Relaxed point defects in Pb5Zr2Ti3O15 (Pmm2)

Each is one defect in a periodic cell, named by the atoms that it adds and removes. Nearby atoms may have rearranged, and its site needn't be the most stable one. Unless it was free, the lattice is the bulk crystal's, which may come from another functional.

One interstitial N atom (NO75Pb25Ti15Zr10, charge -1), loosely relaxed in r2SCAN:
126
Lattice="7.9721 0 -4.3555 3.986 0 8.711 3.986 -19.749 0" pbc="T T T"
O 11.955 -17.45 -2.864
O 9.927 -15.566 -2.885
O 9.975 -11.766 -2.875
O 9.987 -7.964 -2.861
O 7.977 -13.659 -2.83
O 7.986 -9.873 -2.811
O 7.967 -6.063 -2.83
O 7.975 -2.315 -2.846
O 10.098 -19.746 -2.726
Zr 9.991 -17.651 -2.432
Ti 9.958 -13.677 -2.446
Ti 9.971 -9.87 -2.436
Ti 5.974 -6.069 -2.441
Ti 9.982 -6.04 -2.439
Zr 6.012 -2.093 -2.435
O 9.99 -13.689 -0.682
O 5.978 -13.646 -0.674
O 5.986 -9.886 -0.68
O 9.983 -9.881 -0.676
O 6.005 -6.056 -0.677
O 9.978 -6.004 -0.675
O 9.934 -17.658 -0.464
O 10.067 -2.152 -0.485
O 5.953 -2.086 -0.465
O 6.127 -17.856 -0.441
O 2.146 -1.892 -0.437
Pb 3.875 -0.002 -0.216
Pb 11.973 -11.777 -0.057
Pb 7.985 -7.968 -0.053
Pb 3.977 -15.563 -0.005
Pb 8.009 -15.581 -0.015
Pb 11.985 -15.584 -0.031
Pb 3.998 -11.772 -0.049
Pb 7.986 -11.786 -0.041
Pb 3.996 -7.968 -0.038
Pb 4.029 -4.167 -0.016
Pb 8.002 -4.161 -0.031
Pb 7.919 0.001 -0.019
O 5.939 -15.545 1.436
O 1.966 -4.204 1.434
O 10.003 0 1.445
O 11.954 -17.746 1.48
O 10.122 -15.551 1.513
O 3.978 -13.678 1.523
O 12 -13.634 1.521
O 6.003 -11.783 1.49
O 9.983 -11.78 1.477
O 4.003 -9.871 1.541
O 7.993 -9.87 1.525
O 11.983 -9.883 1.519
O 5.999 -7.972 1.475
O 10.012 -7.973 1.456
O 8.019 -6.116 1.521
O 6.141 -4.195 1.515
O 7.973 -1.998 1.479
O 8.006 -17.213 1.642
O 8.008 -13.714 1.551
O 4.026 -6.036 1.553
O 9.931 -4.15 1.561
O 4.025 -2.528 1.637
O 5.799 0.001 1.616
N 6.788 -19.747 1.877
Zr 6.009 -17.68 1.871
Zr 9.94 -17.682 1.9
Zr 13.953 -17.681 1.875
Ti 5.99 -13.704 1.914
Ti 10.005 -13.697 1.934
Ti 5.992 -9.873 1.909
Ti 9.982 -9.875 1.899
Ti 6.02 -6.051 1.93
Ti 9.99 -6.061 1.919
Zr 2.026 -2.067 1.869
Zr 5.957 -2.067 1.9
Zr 9.972 -2.065 1.883
O 1.315 0 1.904
O 5.986 -13.737 3.679
O 10.022 -13.71 3.701
O 13.962 -13.652 3.683
O 6.006 -9.87 3.668
O 9.989 -9.87 3.66
O 9.983 -6.096 3.681
O 6.04 -6.04 3.697
O 14.005 -17.885 3.851
O 9.959 -17.658 3.884
O 6.065 -17.594 3.872
O 5.976 -2.08 3.884
O 10.018 -1.863 3.857
Pb 15.698 -19.727 4.213
Pb 3.893 -0.011 4.174
Pb 7.967 -15.723 4.289
Pb 11.909 -15.584 4.342
Pb 7.984 -11.792 4.305
Pb 11.962 -11.777 4.304
Pb 7.984 -7.967 4.296
Pb 11.972 -7.971 4.307
Pb 4.005 -7.948 4.307
Pb 7.927 -4.166 4.345
Pb 3.977 -4.024 4.293
Pb 7.947 -0.007 4.328
Pb 11.953 -4.182 4.354
O 11.992 -17.673 5.799
O 6.023 -11.775 5.814
O 9.967 -11.775 5.818
O 5.984 -7.97 5.816
O 9.977 -7.978 5.84
O 9.923 -4.182 5.828
O 8.008 -2.071 5.8
O 8 -17.609 5.921
O 5.943 -15.596 5.916
O 10.036 -15.596 5.918
O 7.987 -13.7 5.902
O 7.99 -9.87 5.879
O 7.981 -6.089 5.881
O 4.006 -6.045 5.902
O 6.058 -4.15 5.92
O 4.017 -2.141 5.925
O 6.118 0.001 5.959
Zr 9.992 -17.703 6.272
Ti 5.997 -13.685 6.278
Ti 9.946 -13.691 6.276
Ti 5.994 -9.871 6.255
Ti 9.971 -9.875 6.269
Ti 5.97 -6.055 6.277
Zr 6.007 -2.046 6.278
O 6.002 -9.861 8.017
O 5.987 -6.104 8.038

One interstitial N atom (NO75Pb25Ti15Zr10, charge +1, atomic moments summing to 1.5 μB), loosely relaxed in r2SCAN:
126
Lattice="7.9721 0 -4.3555 3.986 0 8.711 3.986 -19.749 0" pbc="T T T"
O 9.969 -7.96 -2.856
O 7.972 -2.1 -2.852
O 11.957 -17.539 -2.793
O 9.914 -15.568 -2.805
O 7.976 -13.654 -2.8
O 9.97 -11.762 -2.845
O 7.973 -9.861 -2.792
O 7.974 -6.057 -2.779
O 6.021 -0.017 -2.827
Zr 9.967 -17.683 -2.459
Zr 5.965 -2.113 -2.479
Ti 9.958 -13.665 -2.411
Ti 9.958 -9.866 -2.413
Ti 5.986 -6.068 -2.405
Ti 9.946 -6.06 -2.395
O 6.003 -13.652 -0.664
O 5.974 -9.874 -0.657
O 9.975 -9.859 -0.651
O 5.911 -17.601 -0.613
O 9.971 -13.673 -0.643
O 6.004 -6.063 -0.641
O 9.948 -6.063 -0.63
O 9.986 -17.861 -0.482
O 1.976 -2.236 -0.493
O 5.956 -1.936 -0.499
O 10.045 -1.883 -0.494
Pb 8.012 -15.499 -0.054
Pb 4.137 -0.117 -0.1
Pb 7.745 -0.068 -0.111
Pb 3.914 -15.533 -0.036
Pb 11.935 -15.486 -0.02
Pb 3.986 -11.751 -0.027
Pb 7.962 -11.752 -0.024
Pb 11.96 -11.746 -0.026
Pb 3.981 -7.979 -0.02
Pb 7.963 -7.988 -0.024
Pb 3.904 -4.178 -0.018
Pb 7.962 -4.237 -0.023
Zr 5.973 -17.729 1.383
O 12.015 -17.749 1.433
O 6.003 -15.542 1.363
O 2.023 -0.034 1.354
O 7.993 -17.606 1.47
O 10.004 -15.575 1.527
O 7.996 -13.685 1.541
O 5.981 -11.777 1.507
O 9.969 -11.762 1.505
O 5.977 -7.971 1.504
O 9.974 -7.965 1.514
O 7.973 -6.062 1.536
O 6.014 -4.169 1.513
O 9.935 -4.164 1.484
O 3.997 -2.1 1.455
O 7.97 -2.025 1.481
O 3.975 -13.692 1.551
O 11.962 -13.651 1.562
O 3.987 -9.865 1.563
O 7.972 -9.868 1.577
O 11.96 -9.869 1.566
O 3.988 -6.051 1.574
O 2.004 -4.163 1.566
O 5.928 -0.021 1.572
O 10.204 -0.005 1.774
Zr 9.983 -17.669 1.871
Ti 5.968 -13.712 1.899
Ti 9.974 -13.662 1.948
Ti 5.972 -9.878 1.946
Ti 9.958 -9.867 1.948
Ti 5.959 -6.07 1.931
Ti 9.961 -6.058 1.937
Zr 5.983 -2.116 1.92
Zr 9.952 -2.072 1.874
Zr 1.998 -2.038 1.877
Zr 13.966 -17.687 2.019
O 5.984 -17.114 3.645
N 5.962 -18.38 3.738
O 5.969 -13.77 3.672
O 9.973 -13.664 3.71
O 13.948 -13.68 3.731
O 5.973 -9.869 3.708
O 9.968 -9.865 3.71
O 5.997 -6.055 3.697
O 9.943 -6.041 3.7
O 10.052 -17.747 3.845
O 14.006 -17.672 3.939
O 10.075 -2.063 3.864
O 5.969 -2.033 3.879
Pb 11.732 -0.209 4.192
Pb 11.847 -19.737 4.333
Pb 7.996 -15.469 4.307
Pb 11.955 -11.755 4.323
Pb 7.958 -11.749 4.333
Pb 3.979 -7.983 4.338
Pb 7.969 -7.979 4.324
Pb 11.951 -7.972 4.335
Pb 3.983 -4.189 4.338
Pb 7.973 -4.233 4.323
Pb 11.991 -4.14 4.323
Pb 3.993 -0.223 4.29
Pb 11.962 -15.566 4.354
O 7.919 -17.555 5.704
O 11.947 -17.697 5.826
O 9.999 -15.556 5.836
O 9.959 -11.762 5.843
O 6.018 -4.187 5.825
O 3.997 -2.19 5.836
O 7.974 -2.061 5.81
O 5.94 -15.572 5.922
O 7.968 -13.682 5.923
O 5.984 -11.775 5.856
O 7.969 -9.866 5.915
O 5.974 -7.964 5.872
O 9.969 -7.966 5.854
O 7.976 -6.067 5.905
O 3.989 -6.034 5.918
O 9.947 -4.176 5.896
O 5.962 -0.021 5.942
Zr 9.912 -17.669 6.099
Ti 5.972 -13.687 6.322
Ti 9.974 -13.665 6.288
Ti 5.972 -9.873 6.3
Ti 9.959 -9.869 6.291
Ti 5.981 -6.064 6.295
Zr 5.988 -2.11 6.258
O 5.985 -9.869 8.061
O 5.998 -6.006 8.064

One interstitial N atom (NO75Pb25Ti15Zr10, charge +3), loosely relaxed in r2SCAN:
126
Lattice="7.9721 0 -4.3555 3.986 0 8.711 3.986 -19.749 0" pbc="T T T"
O 9.904 -15.543 -2.859
O 9.939 -11.776 -2.899
O 9.963 -7.949 -2.858
O 11.962 -17.407 -2.766
O 7.934 -13.657 -2.819
O 7.956 -9.887 -2.816
O 7.972 -6.032 -2.77
O 7.971 -2.113 -2.837
O 6.043 -0.009 -2.793
Zr 9.97 -17.737 -2.513
Ti 9.859 -13.699 -2.501
Ti 9.978 -9.856 -2.468
Ti 5.979 -6.044 -2.397
Ti 9.957 -6.043 -2.414
Zr 5.972 -2.075 -2.431
O 9.924 -13.666 -0.668
O 9.926 -9.856 -0.703
O 6.044 -13.685 -0.559
O 6.05 -9.886 -0.642
O 5.968 -6.024 -0.633
O 9.986 -6.023 -0.643
O 9.889 -17.744 -0.52
O 6.044 -17.554 -0.492
O 1.891 -2.039 -0.461
O 10.024 -2.009 -0.459
O 5.985 -1.927 -0.458
Pb 12.21 -15.863 -0.255
Pb 7.905 -15.884 -0.202
Pb 7.962 -11.594 -0.176
Pb 12.171 -11.603 -0.196
Pb 3.903 -15.665 -0.066
Pb 3.945 -11.758 -0.063
Pb 3.991 -7.939 -0.026
Pb 8.005 -7.922 -0.048
Pb 3.972 -4.185 -0.001
Pb 7.98 -4.177 -0.007
Pb 7.929 -0.083 -0.029
Pb 4.145 -0.015 -0.043
Ti 10.31 -13.71 1.195
O 11.98 -17.666 1.416
O 9.972 -15.557 1.401
O 12.066 -13.673 1.424
O 9.985 -11.779 1.366
O 7.996 -17.683 1.467
O 6.1 -15.542 1.528
O 3.921 -13.691 1.511
O 6.018 -11.784 1.478
O 3.996 -9.883 1.544
O 7.982 -9.859 1.503
O 11.972 -9.842 1.543
O 5.985 -7.953 1.488
O 9.973 -7.958 1.496
O 2.02 -4.15 1.536
O 9.979 -4.158 1.519
O 5.976 -4.144 1.529
O 7.977 -2.054 1.492
O 3.99 -2.022 1.484
O 5.892 -19.746 1.587
O 10.004 -19.721 1.569
O 3.992 -6.042 1.555
O 7.98 -6.027 1.554
O 9.976 -0.002 1.575
Zr 5.977 -17.721 1.795
Zr 9.993 -17.613 1.878
Ti 5.788 -13.703 1.876
O 8.115 -13.656 1.912
Ti 6.013 -9.866 1.868
Ti 9.978 -9.905 1.892
Ti 5.978 -6.053 1.937
Zr 2.007 -2.058 1.923
Zr 5.976 -2.076 1.901
Zr 9.966 -2.086 1.901
Zr 13.936 -17.724 1.968
Ti 9.959 -6.068 1.955
N 8.535 -13.666 3.137
O 9.809 -13.667 3.23
O 5.849 -13.674 3.638
O 13.936 -13.693 3.7
O 6.001 -9.88 3.652
O 9.967 -9.91 3.656
O 5.993 -6.047 3.704
O 9.944 -6.048 3.72
O 6.014 -17.539 3.814
O 9.996 -17.612 3.862
O 13.942 -17.564 3.912
O 10.057 -2.011 3.881
O 6.028 -1.912 3.879
Pb 7.861 -15.894 4.32
Pb 11.95 -15.691 4.32
Pb 11.943 -11.729 4.3
Pb 3.98 -7.919 4.327
Pb 7.971 -7.933 4.34
Pb 11.929 -7.943 4.334
Pb 3.956 -4.19 4.343
Pb 7.974 -4.203 4.346
Pb 11.936 -0.285 4.266
Pb 7.816 -0.163 4.281
Pb 3.934 -0.122 4.319
Pb 7.889 -11.572 4.437
Pb 11.961 -4.151 4.357
O 9.946 -11.779 5.847
O 4.002 -2.023 5.837
O 7.975 -2.044 5.829
O 10.008 -19.736 5.93
O 7.953 -17.686 5.861
O 11.949 -17.518 5.886
O 6.011 -15.602 5.866
O 9.924 -15.537 5.868
O 5.972 -11.732 5.868
O 9.971 -7.961 5.871
O 5.972 -7.945 5.884
O 3.99 -6.034 5.921
O 7.969 -6.047 5.912
O 9.942 -4.154 5.895
O 5.99 -4.146 5.869
O 7.977 -13.629 6.01
O 7.963 -9.819 5.998
Zr 9.957 -17.684 6.23
Ti 6.085 -13.699 6.293
Ti 9.977 -9.863 6.301
Ti 5.975 -6.039 6.314
Zr 5.984 -2.085 6.29
Ti 9.94 -13.694 6.399
Ti 5.941 -9.822 6.359
O 5.927 -9.855 8.117
O 5.997 -6.011 8.078

One interstitial N atom (NO75Pb25Ti15Zr10, charge -2, atomic moments summing to 0.8 μB), loosely relaxed in r2SCAN:
126
Lattice="7.9721 0 -4.3555 3.986 0 8.711 3.986 -19.749 0" pbc="T T T"
O 9.942 -11.766 -2.897
O 9.96 -7.977 -2.896
O 11.978 -17.612 -2.841
O 9.983 -15.584 -2.792
O 7.981 -13.692 -2.834
O 7.975 -9.87 -2.843
O 7.981 -6.064 -2.8
O 7.949 -2.332 -2.806
O 6.125 -0.018 -2.762
Ti 9.958 -9.869 -2.451
Zr 9.968 -17.711 -2.432
Ti 9.966 -13.673 -2.429
Ti 5.976 -6.06 -2.421
Ti 9.95 -6.055 -2.432
Zr 5.971 -2.057 -2.431
O 6.003 -13.671 -0.674
O 9.961 -13.637 -0.666
O 5.995 -9.883 -0.701
O 9.957 -9.88 -0.69
O 5.971 -6.094 -0.657
O 9.974 -6.099 -0.67
O 2.002 -2.09 -0.475
O 9.854 -17.824 -0.43
O 6.156 -17.749 -0.419
O 5.982 -1.975 -0.44
O 9.962 -1.984 -0.45
Pb 3.912 -0.129 -0.221
Pb 12.051 -19.616 -0.057
Pb 3.979 -7.958 -0.058
Pb 3.949 -15.641 0.043
Pb 12 -15.611 0.002
Pb 7.967 -15.514 -0.023
Pb 3.989 -11.776 -0.049
Pb 7.975 -11.768 -0.045
Pb 11.961 -11.774 -0.048
Pb 7.963 -7.963 -0.044
Pb 7.975 -4.158 -0.001
Pb 3.936 -4.126 0.003
O 10.136 -15.542 1.441
O 10.012 -4.212 1.446
O 11.961 -17.555 1.463
O 5.822 -15.547 1.484
O 7.98 -13.703 1.527
O 3.956 -13.624 1.542
O 12.006 -13.637 1.52
O 5.984 -11.777 1.467
O 9.978 -11.778 1.481
O 3.987 -9.882 1.535
O 7.98 -9.881 1.538
O 11.968 -9.881 1.531
O 5.99 -7.986 1.469
O 9.968 -7.978 1.479
O 3.984 -6.117 1.527
O 7.967 -6.054 1.528
O 5.897 -4.177 1.517
O 3.981 -2.004 1.506
O 2.078 -4.174 1.556
O 7.998 -2.422 1.592
O 1.576 -0.067 1.582
O 9.794 -0.008 1.726
N 8.008 -18.896 1.833
Zr 9.853 -17.732 1.825
O 6.549 -0.051 1.77
Zr 6.125 -17.747 1.852
Zr 13.935 -17.679 1.946
O 7.989 -16.748 1.921
Ti 5.963 -13.712 1.913
Ti 9.994 -13.716 1.904
Ti 5.977 -9.879 1.91
Ti 9.968 -9.878 1.913
Ti 5.953 -6.056 1.914
Ti 9.975 -6.057 1.906
Zr 1.957 -2.055 1.93
Zr 9.971 -2.058 1.9
Zr 6.013 -2.043 1.872
O 6.018 -13.703 3.679
O 9.973 -13.74 3.672
O 13.949 -13.697 3.692
O 5.99 -9.883 3.671
O 9.978 -9.876 3.674
O 5.962 -6.095 3.675
O 9.977 -6.042 3.671
O 6.029 -17.852 3.883
O 10.015 -17.86 3.872
O 13.981 -17.642 3.912
O 10.026 -2.209 3.884
O 6.023 -1.938 3.875
Pb 11.67 -19.7 4.102
Pb 7.926 -19.579 4.146
Pb 7.978 -15.618 4.304
Pb 7.972 -11.786 4.3
Pb 11.959 -11.788 4.299
Pb 3.995 -7.953 4.3
Pb 7.975 -7.951 4.296
Pb 11.958 -7.942 4.303
Pb 8.021 -4.089 4.326
Pb 11.896 -4.064 4.308
Pb 15.859 -19.682 4.359
Pb 11.967 -15.624 4.356
Pb 3.989 -4.136 4.351
O 11.976 -17.602 5.848
O 6.012 -11.774 5.825
O 9.986 -11.786 5.813
O 5.99 -7.98 5.82
O 9.981 -7.975 5.814
O 5.997 -4.184 5.829
O 7.988 -17.647 5.913
O 5.985 -15.578 5.864
O 9.994 -15.6 5.885
O 7.991 -13.658 5.917
O 7.989 -9.876 5.871
O 4.004 -6.086 5.877
O 7.978 -6.098 5.882
O 9.932 -4.199 5.897
O 3.989 -2.272 5.919
O 7.978 -2.218 5.885
O 6.073 0.002 6.018
Ti 9.969 -9.876 6.249
Zr 5.965 -2.058 6.248
Zr 9.994 -17.692 6.305
Ti 5.996 -13.689 6.284
Ti 9.953 -13.699 6.274
Ti 5.984 -9.871 6.257
Ti 6.001 -6.048 6.265
O 5.988 -9.874 8.016
O 6.022 -6.056 8.03

One interstitial N atom (NO75Pb25Ti15Zr10, atomic moments summing to 0.8 μB), loosely relaxed in r2SCAN:
126
Lattice="7.9721 0 -4.3555 3.986 0 8.711 3.986 -19.749 0" pbc="T T T"
O 11.944 -17.579 -2.871
O 9.975 -11.763 -2.852
O 9.974 -7.961 -2.871
O 9.916 -15.586 -2.829
O 7.977 -13.65 -2.811
O 7.977 -9.86 -2.802
O 7.976 -6.063 -2.782
O 7.978 -2.121 -2.837
O 6.024 -0.014 -2.842
Zr 9.956 -17.683 -2.486
Zr 5.965 -2.097 -2.483
Ti 9.966 -13.685 -2.439
Ti 9.961 -9.868 -2.425
Ti 5.99 -6.061 -2.406
Ti 9.949 -6.055 -2.404
O 9.99 -13.68 -0.671
O 6.022 -13.646 -0.663
O 5.98 -9.875 -0.669
O 9.98 -9.86 -0.663
O 6.015 -6.068 -0.641
O 9.953 -6.078 -0.641
O 10.011 -17.849 -0.509
O 5.938 -17.605 -0.521
O 1.988 -2.276 -0.509
O 5.973 -1.957 -0.502
O 10.052 -1.834 -0.483
Pb 3.976 -15.62 -0.051
Pb 4.043 -0.06 -0.083
Pb 7.719 -0.02 -0.147
Pb 7.942 -15.567 -0.046
Pb 11.934 -15.469 -0.021
Pb 3.982 -11.77 -0.034
Pb 7.962 -11.777 -0.032
Pb 11.951 -11.757 -0.026
Pb 3.98 -7.971 -0.027
Pb 7.964 -7.983 -0.038
Pb 7.943 -4.218 -0.024
Pb 3.896 -4.134 -0.022
O 2.055 -0.06 1.316
O 11.981 -17.771 1.448
O 7.988 -17.619 1.442
O 5.993 -15.544 1.367
O 9.999 -15.581 1.538
O 3.981 -13.698 1.54
O 7.988 -13.693 1.542
O 5.983 -11.78 1.505
O 9.961 -11.77 1.497
O 3.989 -9.865 1.549
O 5.979 -7.971 1.49
O 9.977 -7.966 1.502
O 7.974 -6.068 1.519
O 6.031 -4.16 1.512
O 9.924 -4.167 1.465
O 3.995 -2.121 1.453
O 7.981 -1.991 1.493
O 11.954 -13.643 1.567
O 7.972 -9.869 1.562
O 11.958 -9.872 1.554
O 3.993 -6.053 1.564
O 2.011 -4.163 1.577
O 5.906 -0.008 1.568
Zr 5.969 -17.74 1.68
Zr 9.973 -17.665 1.89
Zr 13.956 -17.707 1.903
Ti 5.96 -13.713 1.902
Ti 9.953 -13.676 1.946
Ti 5.973 -9.876 1.931
Ti 9.953 -9.869 1.934
Ti 5.959 -6.064 1.918
Ti 9.962 -6.055 1.918
Zr 5.983 -2.092 1.908
Zr 9.958 -2.08 1.899
Zr 1.995 -2.026 1.886
O 10.323 -0.041 1.889
O 5.98 -17.03 3.703
O 5.957 -13.78 3.674
O 9.963 -13.674 3.709
O 5.976 -9.865 3.693
O 9.961 -9.864 3.694
O 5.997 -6.062 3.682
O 9.945 -6.04 3.68
N 5.944 -18.392 3.805
O 13.934 -13.642 3.752
O 10.063 -17.746 3.858
O 13.968 -17.693 3.865
O 10.084 -2.135 3.879
O 5.977 -2.036 3.871
Pb 11.731 -0.113 4.172
Pb 11.804 -19.683 4.317
Pb 11.956 -15.598 4.336
Pb 8 -15.488 4.335
Pb 7.959 -11.758 4.338
Pb 11.966 -11.764 4.315
Pb 3.981 -7.979 4.324
Pb 7.975 -7.969 4.315
Pb 11.954 -7.959 4.329
Pb 3.999 -4.181 4.329
Pb 7.987 -4.204 4.322
Pb 11.991 -4.094 4.318
Pb 3.914 -0.167 4.319
O 7.954 -17.516 5.744
O 11.938 -17.704 5.839
O 5.985 -11.771 5.845
O 9.96 -11.762 5.835
O 9.973 -7.967 5.843
O 6.028 -4.194 5.808
O 4 -2.242 5.831
O 7.973 -2.08 5.807
O 10.018 -15.56 5.875
O 7.972 -13.68 5.938
O 7.971 -9.864 5.903
O 5.973 -7.964 5.86
O 7.983 -6.078 5.9
O 3.992 -6.032 5.901
O 9.945 -4.178 5.907
O 5.926 -15.552 5.989
O 5.963 -0.015 5.982
Zr 9.92 -17.667 6.22
Zr 5.986 -2.107 6.24
Ti 5.971 -13.688 6.345
Ti 9.989 -13.665 6.289
Ti 5.972 -9.874 6.286
Ti 9.963 -9.868 6.28
Ti 5.987 -6.062 6.285
O 5.986 -9.874 8.048
O 5.999 -6.009 8.052

One interstitial N atom (NO75Pb25Ti15Zr10, charge +2, atomic moments summing to 0.8 μB), loosely relaxed in r2SCAN:
126
Lattice="7.9721 0 -4.3555 3.986 0 8.711 3.986 -19.749 0" pbc="T T T"
O 11.945 -17.712 -2.931
O 9.958 -11.76 -2.876
O 5.878 0.001 -2.909
O 9.977 -15.555 -2.81
O 7.977 -13.681 -2.804
O 7.969 -9.874 -2.793
O 9.96 -7.969 -2.829
O 7.976 -6.06 -2.784
O 6.044 -4.145 -2.781
O 7.984 -1.84 -2.721
Zr 9.974 -17.672 -2.51
Zr 5.974 -2.088 -2.458
Ti 9.943 -13.64 -2.43
Ti 9.953 -9.861 -2.404
Ti 5.958 -6.065 -2.4
Ti 9.937 -6.072 -2.401
O 9.93 -13.658 -0.659
O 5.998 -13.642 -0.684
O 5.973 -9.864 -0.663
O 5.967 -17.851 -0.617
O 9.955 -9.854 -0.642
O 5.927 -6.05 -0.632
O 9.941 -6.04 -0.635
O 9.979 -17.914 -0.532
O 5.909 -1.893 -0.475
O 10.096 -2.16 -0.447
O 1.962 -1.838 -0.356
Pb 11.97 -15.562 -0.058
Pb 3.756 -15.437 -0.145
Pb 8.096 -15.364 -0.139
Pb 3.977 -11.71 -0.052
Pb 7.721 -0.063 -0.068
Pb 4.165 -0.005 -0.097
Pb 7.956 -11.697 -0.042
Pb 11.959 -11.73 -0.036
Pb 3.978 -7.992 -0.017
Pb 7.977 -7.966 -0.004
Pb 3.998 -4.31 -0.039
Pb 8.047 -4.202 0.002
Zr 5.97 -17.448 1.338
O 7.997 -17.678 1.399
O 11.985 -17.642 1.364
O 9.978 -15.561 1.426
O 5.996 -15.482 1.435
O 7.99 -13.653 1.505
O 11.963 -13.695 1.503
O 3.971 -13.647 1.521
O 9.989 -11.753 1.516
O 5.982 -11.735 1.487
O 5.981 -7.951 1.538
O 9.961 -7.946 1.528
O 1.995 -4.156 1.545
O 5.924 -4.17 1.484
O 9.988 -4.18 1.544
O 7.97 -2.15 1.493
O 3.985 -9.866 1.58
O 7.975 -9.852 1.585
O 11.962 -9.84 1.564
O 3.976 -6.058 1.563
O 7.97 -6.025 1.586
O 3.972 -1.906 1.566
O 6.004 -0.005 1.675
O 9.987 -0.008 1.812
Zr 13.953 -17.703 1.921
Zr 9.968 -17.648 1.859
Ti 9.971 -13.654 1.914
Ti 5.947 -13.617 1.904
Zr 1.999 -2.157 1.917
Zr 5.966 -2.124 1.896
Zr 9.962 -2.049 1.885
Ti 9.964 -9.858 1.954
Ti 5.972 -9.844 1.965
Ti 5.979 -6.053 1.963
Ti 9.98 -6.049 1.981
O 6.015 -19.558 2.088
N 6.012 -19.153 3.413
O 5.996 -17.801 3.52
O 13.979 -13.764 3.643
O 5.962 -13.65 3.668
O 9.966 -13.7 3.674
O 5.975 -9.854 3.726
O 9.983 -9.857 3.715
O 5.995 -5.998 3.728
O 10.027 -17.635 3.831
O 10.019 -5.999 3.753
O 13.947 -17.518 3.852
O 5.952 -2.154 3.878
O 10.112 -2.099 3.891
Pb 4.211 -0.302 4.229
Pb 11.76 -0.183 4.212
Pb 7.991 -15.565 4.277
Pb 11.929 -15.613 4.305
Pb 7.968 -11.759 4.311
Pb 11.934 -11.755 4.313
Pb 7.953 -7.967 4.347
Pb 11.949 -7.996 4.339
Pb 11.834 -4.248 4.3
Pb 7.943 -0.005 4.319
Pb 3.98 -7.951 4.352
Pb 3.991 -4.122 4.37
Pb 7.883 -4.146 4.359
O 7.934 -17.632 5.71
O 5.978 -15.592 5.748
O 11.953 -17.633 5.78
O 9.947 -15.576 5.85
O 9.96 -11.77 5.826
O 7.969 -2.104 5.828
O 7.964 -13.697 5.867
O 5.972 -11.775 5.856
O 7.971 -9.867 5.911
O 9.964 -7.958 5.867
O 6.002 -7.949 5.869
O 7.988 -6.023 5.934
O 4.034 -2.089 5.911
O 6.056 -0.032 5.864
O 4.004 -6.057 5.983
O 6.009 -4.148 5.978
Zr 9.929 -17.684 6.097
Ti 5.968 -13.694 6.218
Ti 9.959 -13.675 6.27
Ti 5.972 -9.865 6.29
Ti 9.953 -9.868 6.285
Ti 5.969 -6.054 6.341
Zr 6.016 -2.067 6.397
O 5.987 -9.859 8.052
O 6.019 -6.059 8.108
